Relaxed structures: Fm-3m NdSb(100) on C2/m CuAl(001)

6 cells of NdSb(100) on 5 of CuAl(001), with [001] along [110]; the film is strained by +0.6% and −1.5% in the plane and +0.3% along its normal. The learned potential PET-MAD placed the film on the substrate, for up to three pairs of terminations. DFT then relaxed up to 6 Å on each side of the interface, with the rest of the substrate held and the rest of the film rigid, and the same atoms of each slab alone.

The interface (75 Al, 75 Cu, 24 Nd and 24 Sb atoms), relaxed in r2SCAN+rVV10:
198
Lattice="-2.0311 5.966 0 -18.2798 -5.966 0 0 0 40.96" pbc="T T F"
Cu -18.287 -5.676 6.812
Al -16.255 -4.28 6.806
Cu -16.256 0.29 6.812
Cu -12.194 0.29 6.812
Cu -8.132 0.29 6.812
Cu -4.069 0.29 6.812
Al -14.224 1.685 6.806
Al -10.162 1.686 6.806
Al -6.1 1.686 6.806
Al -2.038 1.686 6.806
Al -18.285 -1.084 6.952
Al -14.223 -1.084 6.952
Al -10.161 -1.084 6.952
Al -6.099 -1.084 6.952
Al -4.068 4.882 6.952
Cu -18.284 -3.472 7.957
Cu -14.222 -3.472 7.957
Cu -16.254 -1.928 8.003
Cu -12.191 -1.928 8.003
Cu -8.129 -1.928 8.003
Cu -12.191 2.494 7.957
Cu -8.129 2.494 7.957
Cu -4.067 2.494 7.957
Cu -6.098 4.038 8.003
Cu -2.036 4.038 8.003
Al -18.28 -5.78 9.299
Al -16.249 0.186 9.299
Al -12.187 0.186 9.299
Al -8.125 0.186 9.299
Al -4.062 0.186 9.299
Al -16.25 -3.759 9.544
Al -12.188 -3.759 9.544
Al -10.157 2.207 9.544
Al -6.095 2.207 9.544
Al -2.032 2.207 9.544
Al -18.284 -1.786 9.79
Al -14.221 -1.786 9.79
Al -10.159 -1.786 9.79
Al -6.097 -1.786 9.79
Al -4.066 4.18 9.79
Cu -18.281 -4.033 11.038
Cu -14.219 -4.033 11.038
Cu -18.281 0.324 11.005
Cu -14.219 0.324 11.005
Cu -10.157 0.324 11.005
Cu -6.095 0.324 11.005
Cu -2.033 0.324 11.005
Cu -12.188 1.933 11.038
Cu -8.126 1.933 11.038
Cu -4.064 1.933 11.038
Al -16.249 -3.282 12.345
Al -12.187 -3.282 12.345
Cu -18.28 -1.838 12.319
Cu -14.218 -1.838 12.319
Cu -10.155 -1.838 12.319
Cu -6.093 -1.838 12.319
Al -16.249 -0.394 12.294
Al -12.187 -0.394 12.294
Al -8.124 -0.395 12.294
Al -4.062 -0.394 12.294
Al -10.155 2.684 12.345
Al -6.093 2.684 12.345
Al -2.031 2.684 12.345
Cu -4.062 4.128 12.319
Al -2.031 5.571 12.294
Cu -18.28 0.349 13.597
Cu -14.218 0.349 13.597
Cu -10.155 0.349 13.597
Cu -6.093 0.349 13.597
Cu -2.031 0.349 13.597
Cu -18.28 -3.979 13.665
Cu -14.218 -3.979 13.665
Cu -12.187 1.987 13.665
Cu -8.124 1.987 13.665
Cu -4.062 1.987 13.665
Al -18.28 -1.897 14.909
Al -14.218 -1.897 14.909
Al -10.155 -1.897 14.909
Al -6.093 -1.897 14.909
Al -4.062 4.069 14.909
Al -18.28 -5.853 15.124
Al -16.249 0.113 15.124
Al -12.187 0.113 15.124
Al -8.124 0.113 15.124
Al -4.062 0.113 15.124
Al -16.249 -3.843 15.34
Al -12.187 -3.844 15.34
Al -10.155 2.123 15.34
Al -6.093 2.123 15.34
Al -2.031 2.123 15.34
Cu -16.249 -1.762 16.584
Cu -12.187 -1.762 16.584
Cu -8.124 -1.762 16.584
Cu -6.093 4.204 16.584
Cu -2.031 4.204 16.584
Cu -18.28 -0.124 16.651
Cu -14.218 -0.124 16.651
Cu -10.155 -0.124 16.651
Cu -6.093 -0.124 16.651
Cu -2.031 -0.124 16.651
Cu -16.263 -3.917 17.879
Al -18.296 -2.475 17.892
Al -14.213 -2.446 17.911
Al -10.162 -2.443 17.923
Al -16.236 0.637 17.943
Al -8.135 0.64 17.947
Cu -2.03 2.028 17.924
Cu -10.154 2.078 17.932
Cu -6.093 2.067 17.913
Al -4.068 3.499 17.942
Al -18.307 -5.396 18.018
Cu -12.183 -3.883 17.979
Al -12.188 0.631 17.959
Al -4.042 0.568 17.988
Al -8.11 3.522 17.981
Cu -16.235 -1.717 19.141
Cu -12.191 -1.719 19.244
Cu -8.144 -1.712 19.209
Cu -18.254 -0.13 19.169
Cu -10.159 -0.088 19.188
Cu -6.138 -0.108 19.214
Cu -2.008 -0.265 19.342
Cu -14.214 -0.053 19.257
Cu -2.053 4.145 19.281
Cu -6.081 4.237 19.332
Al -16.169 -4.049 20.406
Al -1.87 1.855 20.529
Al -10.16 1.976 20.536
Al -6.357 2.003 20.473
Al -18.271 -1.898 20.726
Al -14.234 1.948 20.703
Cu -4.098 2.991 20.671
Al -14.157 -1.85 20.797
Al -10.177 -1.826 20.817
Al -4.213 0.323 20.813
Al -18.072 -5.888 20.938
Al -6.16 -1.771 20.913
Al -8.2 0.047 21.001
Al -16.222 0.061 20.991
Al -12.152 0.092 20.964
Cu -16.228 -2.195 21.772
Al -4.067 5.144 21.877
Cu -2.04 3.791 22.023
Cu -18.145 -3.794 22.132
Cu -12.159 2.166 22.146
Cu -8.167 2.159 22.141
Cu -6.12 3.919 22.068
Cu -14.314 -3.783 22.186
Cu -8.182 -2.155 22.175
Cu -12.158 -2.114 22.203
Nd -4.077 2.051 23.823
Nd -10.141 -0.031 23.937
Sb -17.219 0.941 24.314
Sb -7.132 1.155 24.273
Sb -1.013 2.931 24.321
Nd -6.16 -1.832 24.431
Sb -13.125 -1.142 24.372
Sb -3.105 -0.954 24.372
Nd -20.267 -0.042 24.371
Sb -11.178 2.934 24.424
Nd -16.188 -2.038 24.459
Nd -14.182 1.815 24.474
Sb -10.124 -0.024 27.448
Sb -4.055 1.971 27.428
Sb -6.09 -1.953 27.549
Nd -13.126 -1.07 27.542
Sb -20.296 -0.037 27.514
Nd -17.23 0.948 27.53
Nd -7.114 1.032 27.498
Nd -1.033 2.937 27.527
Sb -16.233 -2.041 27.575
Sb -14.168 1.906 27.575
Nd -11.144 2.961 27.554
Nd -5.065 4.954 27.557
Sb -19.274 -3.013 30.697
Nd -16.223 -2.02 30.71
Sb -13.181 -1.024 30.697
Nd -20.285 -0.032 30.71
Nd -10.13 -0.032 30.71
Sb -17.243 0.965 30.697
Sb -7.088 0.965 30.697
Nd -14.192 1.957 30.71
Nd -4.036 1.957 30.71
Sb -11.15 2.953 30.697
Nd -8.098 3.946 30.71
Sb -5.057 4.942 30.697
Nd -19.27 -3.007 33.879
Nd -13.177 -1.019 33.879
Nd -17.239 0.97 33.879
Nd -7.083 0.97 33.879
Nd -11.146 2.959 33.879
Nd -5.052 4.947 33.879
Sb -16.226 -2.012 34.029
Sb -20.288 -0.023 34.029
Sb -10.133 -0.023 34.029
Sb -14.195 1.965 34.029
Sb -4.04 1.965 34.029
Sb -8.102 3.954 34.029

The strained slab of Fm-3m NdSb(100) alone (24 Nd and 24 Sb atoms), relaxed in r2SCAN+rVV10:
48
Lattice="-2.0311 5.966 0 -18.2798 -5.966 0 0 0 23.04" pbc="T T F"
Sb -13.197 -1.028 6.705
Sb -17.26 0.96 6.705
Sb -7.104 0.96 6.705
Sb -11.166 2.949 6.705
Sb -1.011 2.949 6.705
Sb -5.073 4.938 6.705
Nd -16.244 -2.023 6.889
Nd -10.151 -0.034 6.889
Nd -14.213 1.955 6.889
Nd -4.057 1.954 6.889
Nd -8.12 3.943 6.889
Nd -2.026 5.932 6.889
Nd -13.197 -1.034 9.948
Nd -17.259 0.955 9.948
Nd -7.103 0.955 9.948
Nd -11.166 2.943 9.948
Nd -1.01 2.943 9.948
Nd -5.072 4.932 9.948
Sb -16.244 -2.028 9.993
Sb -10.15 -0.04 9.993
Sb -14.213 1.949 9.993
Sb -4.057 1.949 9.993
Sb -8.119 3.938 9.993
Sb -2.026 5.926 9.993
Nd -16.24 -2.036 13.165
Sb -13.198 -1.039 13.152
Nd -10.147 -0.047 13.165
Sb -17.261 0.949 13.152
Sb -7.105 0.949 13.152
Nd -14.209 1.942 13.165
Nd -4.054 1.942 13.165
Sb -11.167 2.938 13.152
Sb -1.012 2.938 13.152
Nd -8.116 3.93 13.165
Sb -5.074 4.926 13.152
Nd -2.023 5.919 13.165
Nd -13.194 -1.034 16.334
Nd -17.256 0.955 16.334
Nd -7.101 0.955 16.334
Nd -11.163 2.943 16.334
Nd -1.008 2.943 16.334
Nd -5.07 4.932 16.334
Sb -16.244 -2.027 16.484
Sb -10.15 -0.039 16.484
Sb -14.213 1.95 16.484
Sb -4.057 1.95 16.484
Sb -8.119 3.938 16.484
Sb -2.026 5.927 16.484

The interface (75 Al, 75 Cu, 24 Nd and 24 Sb atoms), relaxed in r2SCAN+rVV10:
198
Lattice="-2.0311 5.966 0 -18.2798 -5.966 0 0 0 40.96" pbc="T T F"
Al -18.282 -5.921 6.801
Al -16.254 -3.676 6.81
Al -12.192 -3.676 6.81
Al -16.251 0.045 6.801
Al -12.189 0.045 6.801
Al -8.127 0.045 6.801
Al -4.065 0.045 6.801
Al -10.161 2.29 6.81
Al -6.099 2.29 6.81
Al -2.037 2.29 6.81
Al -18.286 -1.829 7.165
Al -14.224 -1.829 7.165
Al -10.162 -1.829 7.165
Al -6.1 -1.829 7.165
Al -4.069 4.137 7.165
Cu -18.283 -4.003 8.401
Cu -14.221 -4.003 8.401
Cu -18.281 0.354 8.365
Cu -14.219 0.354 8.365
Cu -10.157 0.354 8.365
Cu -6.095 0.354 8.365
Cu -2.033 0.354 8.365
Cu -12.189 1.963 8.401
Cu -8.127 1.963 8.401
Cu -4.065 1.963 8.401
Al -16.251 -3.258 9.711
Al -12.189 -3.258 9.711
Cu -18.284 -1.816 9.742
Cu -14.222 -1.816 9.742
Cu -10.16 -1.816 9.742
Cu -6.098 -1.816 9.742
Al -16.25 -0.382 9.676
Al -12.188 -0.382 9.676
Al -8.126 -0.382 9.676
Al -4.064 -0.382 9.676
Al -10.158 2.708 9.711
Al -6.096 2.708 9.711
Al -2.033 2.708 9.711
Cu -4.066 4.15 9.742
Al -2.033 5.584 9.676
Cu -18.282 -3.987 11.025
Cu -14.22 -3.987 11.025
Cu -18.282 0.366 11.001
Cu -14.219 0.366 11.001
Cu -10.157 0.366 11.001
Cu -6.095 0.366 11.001
Cu -2.033 0.366 11.001
Cu -12.189 1.979 11.025
Cu -8.126 1.979 11.025
Cu -4.064 1.979 11.025
Al -18.28 -1.897 12.272
Al -14.218 -1.897 12.272
Al -10.155 -1.897 12.272
Al -6.093 -1.897 12.272
Al -4.062 4.069 12.272
Al -18.28 -5.853 12.487
Al -16.249 0.113 12.487
Al -12.187 0.113 12.487
Al -8.124 0.113 12.487
Al -4.062 0.113 12.487
Al -16.249 -3.843 12.703
Al -12.187 -3.844 12.703
Al -10.155 2.123 12.703
Al -6.093 2.123 12.703
Al -2.031 2.123 12.703
Cu -16.249 -1.762 13.947
Cu -12.187 -1.762 13.947
Cu -8.124 -1.762 13.947
Cu -6.093 4.204 13.947
Cu -2.031 4.204 13.947
Cu -18.28 -0.124 14.014
Cu -14.218 -0.124 14.014
Cu -10.155 -0.124 14.014
Cu -6.093 -0.124 14.014
Cu -2.031 -0.124 14.014
Al -18.28 -5.346 15.318
Cu -16.249 -3.902 15.292
Cu -12.187 -3.902 15.292
Al -18.28 -2.458 15.267
Al -14.218 -2.458 15.267
Al -10.155 -2.458 15.267
Al -16.249 0.62 15.318
Al -12.187 0.62 15.318
Al -8.124 0.62 15.318
Al -4.062 0.62 15.318
Cu -10.155 2.064 15.292
Cu -6.093 2.064 15.292
Cu -2.031 2.064 15.292
Al -8.124 3.508 15.267
Al -4.062 3.508 15.267
Cu -16.249 -1.714 16.57
Cu -12.187 -1.714 16.57
Cu -8.124 -1.714 16.57
Cu -18.28 -0.077 16.638
Cu -14.218 -0.077 16.638
Cu -10.155 -0.077 16.638
Cu -6.093 -0.077 16.638
Cu -2.031 -0.077 16.638
Cu -6.093 4.252 16.57
Cu -2.031 4.252 16.57
Al -16.256 -3.968 17.868
Al -14.234 1.98 17.867
Al -10.138 1.993 17.934
Al -6.075 1.995 17.892
Al -2.029 2.005 17.883
Al -14.268 -1.952 18.084
Al -10.118 -1.958 18.089
Al -18.285 -1.933 18.114
Al -6.093 -1.946 18.108
Al -4.041 4.029 18.155
Al -18.275 -5.961 18.295
Al -4.074 0.043 18.333
Al -12.185 0.12 18.27
Al -8.094 0.058 18.333
Al -16.261 0.043 18.374
Cu -12.192 -2.101 19.34
Cu -18.276 -3.89 19.387
Cu -14.177 -3.805 19.606
Cu -16.282 -2.227 19.645
Cu -8.135 -2.171 19.629
Cu -8.127 2.145 19.596
Cu -4.033 2.117 19.585
Cu -12.239 2.164 19.644
Cu -6.083 3.768 19.622
Cu -1.983 3.738 19.704
Al -16.223 -4.581 20.901
Al -14.24 -1.433 20.936
Al -6.1 -1.445 20.907
Cu -12.149 -0.038 20.86
Cu -8.107 0.003 20.943
Cu -4.069 -0.04 20.942
Al -6.076 1.421 20.865
Cu -2.058 5.952 20.871
Al -10.129 -1.413 20.982
Al -18.279 -1.331 21.047
Cu -16.248 -0.03 20.973
Al -14.215 1.269 21.034
Al -2.043 1.381 20.965
Al -10.168 1.473 21.014
Al -4.037 4.472 21.039
Cu -18.276 -3.636 21.72
Cu -12.179 -2.401 21.67
Cu -14.193 -3.709 22.114
Cu -16.276 -2.315 22.147
Cu -8.107 2.235 22.122
Cu -4.07 2.188 22.144
Cu -6.098 3.695 22.139
Cu -8.108 -2.223 22.185
Cu -12.219 2.233 22.205
Cu -1.979 3.683 22.262
Nd -6.08 -0.018 24.018
Sb -9.049 -1.143 24.343
Sb -19.354 -0.934 24.333
Nd -16.237 -0.029 24.282
Sb -13.12 0.891 24.288
Sb -3.107 1.111 24.299
Nd -18.323 -3.93 24.445
Sb -15.209 -3.01 24.392
Nd -12.106 -2.078 24.397
Sb -7.105 2.957 24.404
Nd -10.105 1.808 24.512
Nd -4.097 4.117 24.511
Nd -9.079 -1.072 27.545
Nd -19.29 -0.997 27.549
Sb -16.232 -0.03 27.492
Sb -6.079 -0.022 27.465
Nd -13.179 0.942 27.532
Nd -3.086 1.024 27.538
Sb -18.277 -3.975 27.573
Nd -15.214 -3.012 27.559
Sb -12.162 -2.047 27.557
Sb -10.119 1.91 27.602
Nd -7.098 2.959 27.565
Sb -4.079 4.006 27.599
Nd -18.265 -4.006 30.731
Sb -15.223 -3.009 30.717
Nd -12.172 -2.017 30.731
Sb -19.285 -1.021 30.717
Sb -9.13 -1.021 30.717
Nd -16.234 -0.028 30.731
Nd -6.079 -0.028 30.731
Sb -13.192 0.968 30.717
Sb -3.037 0.968 30.717
Nd -10.141 1.96 30.731
Sb -7.099 2.957 30.717
Nd -4.047 3.949 30.731
Nd -15.219 -3.004 33.899
Nd -19.281 -1.015 33.899
Nd -9.126 -1.015 33.899
Nd -13.188 0.973 33.899
Nd -3.032 0.973 33.899
Nd -7.095 2.962 33.899
Sb -18.268 -3.997 34.049
Sb -12.175 -2.009 34.049
Sb -16.237 -0.02 34.049
Sb -6.082 -0.02 34.049
Sb -10.144 1.968 34.049
Sb -4.051 3.957 34.049

The interface (75 Al, 75 Cu, 24 Nd and 24 Sb atoms), relaxed in r2SCAN+rVV10:
198
Lattice="-2.0311 5.966 0 -18.2798 -5.966 0 0 0 40.96" pbc="T T F"
Cu -18.281 -3.545 6.663
Cu -14.218 -3.545 6.663
Cu -16.253 -1.934 6.71
Cu -12.191 -1.935 6.71
Cu -8.128 -1.934 6.71
Cu -12.187 2.421 6.663
Cu -8.125 2.421 6.663
Cu -4.063 2.421 6.663
Cu -6.097 4.031 6.71
Cu -2.035 4.031 6.71
Al -18.283 -5.785 7.789
Al -16.252 0.181 7.789
Al -12.19 0.181 7.789
Al -8.127 0.181 7.789
Al -4.065 0.181 7.789
Al -16.25 -3.955 7.861
Al -12.188 -3.955 7.861
Al -10.157 2.011 7.861
Al -6.095 2.011 7.861
Al -2.033 2.011 7.861
Al -18.286 -1.706 8.199
Al -14.224 -1.706 8.199
Al -10.162 -1.706 8.199
Al -6.099 -1.706 8.199
Al -4.068 4.26 8.199
Cu -18.282 -4.007 9.526
Cu -14.22 -4.007 9.526
Cu -18.281 0.346 9.529
Cu -14.219 0.346 9.529
Cu -10.157 0.346 9.529
Cu -6.095 0.346 9.529
Cu -2.033 0.346 9.529
Cu -12.189 1.959 9.526
Cu -8.127 1.959 9.526
Cu -4.065 1.959 9.526
Al -16.249 -0.408 10.75
Al -12.187 -0.408 10.75
Al -8.125 -0.408 10.75
Al -4.063 -0.408 10.75
Al -2.031 5.558 10.75
Al -16.25 -3.262 10.802
Al -12.187 -3.262 10.802
Cu -18.283 -1.835 10.791
Cu -14.221 -1.835 10.791
Cu -10.158 -1.835 10.791
Cu -6.096 -1.835 10.791
Al -10.156 2.704 10.802
Al -6.094 2.704 10.802
Al -2.032 2.704 10.802
Cu -4.065 4.131 10.791
Cu -18.28 -3.979 12.124
Cu -14.218 -3.979 12.124
Cu -18.28 0.349 12.056
Cu -14.218 0.349 12.056
Cu -10.155 0.349 12.056
Cu -6.093 0.349 12.056
Cu -2.031 0.349 12.056
Cu -12.187 1.987 12.124
Cu -8.124 1.987 12.124
Cu -4.062 1.987 12.124
Al -18.28 -1.897 13.368
Al -14.218 -1.897 13.368
Al -10.155 -1.897 13.368
Al -6.093 -1.897 13.368
Al -4.062 4.069 13.368
Al -18.28 -5.853 13.583
Al -16.249 0.113 13.583
Al -12.187 0.113 13.583
Al -8.124 0.113 13.583
Al -4.062 0.113 13.583
Al -16.249 -3.843 13.799
Al -12.187 -3.844 13.799
Al -10.155 2.123 13.799
Al -6.093 2.123 13.799
Al -2.031 2.123 13.799
Cu -16.249 -1.762 15.043
Cu -12.187 -1.762 15.043
Cu -8.124 -1.762 15.043
Cu -6.093 4.204 15.043
Cu -2.031 4.204 15.043
Cu -18.28 -0.124 15.111
Cu -14.218 -0.124 15.111
Cu -10.155 -0.124 15.111
Cu -6.093 -0.124 15.111
Cu -2.031 -0.124 15.111
Al -18.28 -5.346 16.414
Cu -16.249 -3.902 16.389
Cu -12.187 -3.902 16.389
Al -18.28 -2.458 16.363
Al -14.218 -2.458 16.363
Al -10.155 -2.458 16.363
Al -16.249 0.62 16.414
Al -12.187 0.62 16.414
Al -8.124 0.62 16.414
Al -4.062 0.62 16.414
Cu -10.155 2.064 16.389
Cu -6.093 2.064 16.389
Cu -2.031 2.064 16.389
Al -8.124 3.508 16.363
Al -4.062 3.508 16.363
Cu -2.017 4.274 17.647
Cu -16.27 -1.678 17.68
Cu -12.199 -1.707 17.682
Cu -8.108 -1.707 17.689
Cu -14.21 -0.097 17.722
Cu -10.151 -0.069 17.741
Cu -6.107 -0.107 17.726
Cu -2.017 -0.077 17.737
Cu -6.096 4.212 17.676
Cu -18.284 -0.1 17.75
Al -16.259 -3.893 18.839
Al -14.214 1.966 18.965
Al -10.14 2.005 18.991
Al -6.103 1.954 18.967
Al -2.024 2.049 18.987
Al -10.15 -2.064 19.066
Al -14.224 -1.974 19.198
Al -6.095 -1.982 19.221
Al -4.03 4.001 19.194
Al -18.328 -1.948 19.271
Al -4.047 0.07 19.296
Al -16.187 -0.012 19.483
Al -12.123 0.048 19.49
Al -8.165 0.026 19.529
Al -0.073 0.012 19.492
Cu -4.057 2.13 20.611
Cu -6.086 3.724 20.613
Cu -14.2 -3.872 20.661
Cu -18.328 -3.845 20.736
Cu -12.205 -2.206 20.657
Cu -12.211 2.178 20.72
Cu -16.226 -2.348 20.802
Cu -8.088 -2.227 20.777
Cu -8.092 2.157 20.878
Cu -2.085 3.685 20.988
Al -16.245 -5.055 21.187
Al -10.177 -1.202 21.512
Cu -4.068 -0.061 21.705
Al -14.159 -1.673 22.03
Al -6.012 -1.448 22.003
Al -2.104 1.332 21.964
Al -10.206 1.481 21.999
Al -5.964 1.472 22.03
Al -14.27 1.574 22.009
Al -18.253 -1.634 22.076
Cu -16.182 -0.132 22.07
Cu -12.266 0.019 22.083
Cu -8.103 -0.018 22.107
Al -4.201 4.397 22.068
Cu -2.05 5.898 22.097
Nd -16.225 -4.017 24.162
Sb -13.181 -3.045 24.474
Nd -10.182 -1.991 24.526
Sb -17.219 -1.014 24.535
Sb -7.179 -0.967 24.497
Sb -0.949 0.893 24.487
Sb -11.21 0.99 24.539
Nd -8.155 2.033 24.534
Sb -5.089 2.912 24.452
Nd -2.016 3.849 24.537
Nd -4.051 -0.063 24.562
Nd -14.207 -0.049 24.698
Sb -16.244 -4.037 27.585
Nd -13.219 -3.042 27.694
Sb -10.158 -2.024 27.687
Nd -17.267 -1.058 27.71
Nd -7.112 -1.024 27.707
Sb -4.054 -0.054 27.709
Nd -0.984 0.924 27.697
Nd -11.16 0.956 27.711
Sb -8.127 1.959 27.691
Nd -5.074 2.93 27.684
Sb -2.017 3.904 27.686
Sb -14.218 -0.055 27.765
Nd -16.242 -4.031 30.874
Sb -13.2 -3.035 30.861
Nd -10.149 -2.042 30.874
Sb -17.262 -1.046 30.861
Sb -7.107 -1.046 30.861
Nd -14.211 -0.054 30.874
Nd -4.056 -0.054 30.874
Sb -11.169 0.943 30.861
Sb -1.014 0.943 30.861
Nd -8.118 1.935 30.874
Sb -5.076 2.931 30.861
Nd -2.024 3.924 30.874
Nd -13.196 -3.029 34.043
Nd -17.258 -1.04 34.043
Nd -7.103 -1.04 34.043
Nd -11.165 0.948 34.043
Nd -1.009 0.948 34.043
Nd -5.072 2.937 34.043
Sb -16.245 -4.023 34.193
Sb -10.152 -2.034 34.193
Sb -14.214 -0.045 34.193
Sb -4.059 -0.045 34.193
Sb -8.121 1.943 34.193
Sb -2.028 3.932 34.193
